Relaxed surfaces of Hf4C3O (Cmmm)

Miller indices refer to the conventional cell with roughly a = 6.6 Å, b = 9.2 Å, c = 3.3 Å. A slab's termination, or an adsorbate's site, needn't be the most stable one. Unless it was free, the lattice is the bulk crystal's, which may come from another functional.

A (201) slab (12 C, 16 Hf and 4 O atoms), relaxed in r2SCAN:
32
Lattice="6.5275 0 0 0.0181 6.5275 0 0 0 22.0512" pbc="T T F"
C 4.102 0.81 7.506
C 0.822 4.099 7.506
O 0.813 0.811 7.628
C 4.107 4.095 7.593
Hf 5.674 5.658 7.647
Hf 2.504 2.497 7.657
Hf 5.707 2.471 7.678
Hf 2.487 5.7 7.678
O 5.747 5.731 9.743
C 2.464 2.457 9.834
C 5.721 2.458 9.829
C 2.474 5.714 9.829
Hf 0.874 0.871 9.934
Hf 4.047 0.863 9.912
Hf 0.874 4.045 9.912
Hf 4.047 4.036 9.887
Hf 2.414 2.407 12.117
Hf 5.768 2.415 12.139
Hf 2.431 5.761 12.139
C 0.824 0.821 12.217
C 4.094 0.82 12.222
C 0.831 4.092 12.222
Hf 5.786 5.77 12.165
O 4.086 4.075 12.308
Hf 0.783 0.781 14.394
Hf 4.108 0.807 14.373
O 2.475 2.468 14.423
Hf 0.818 4.106 14.373
Hf 4.159 4.148 14.404
C 5.713 2.468 14.546
C 2.484 5.707 14.546
C 5.726 5.711 14.458
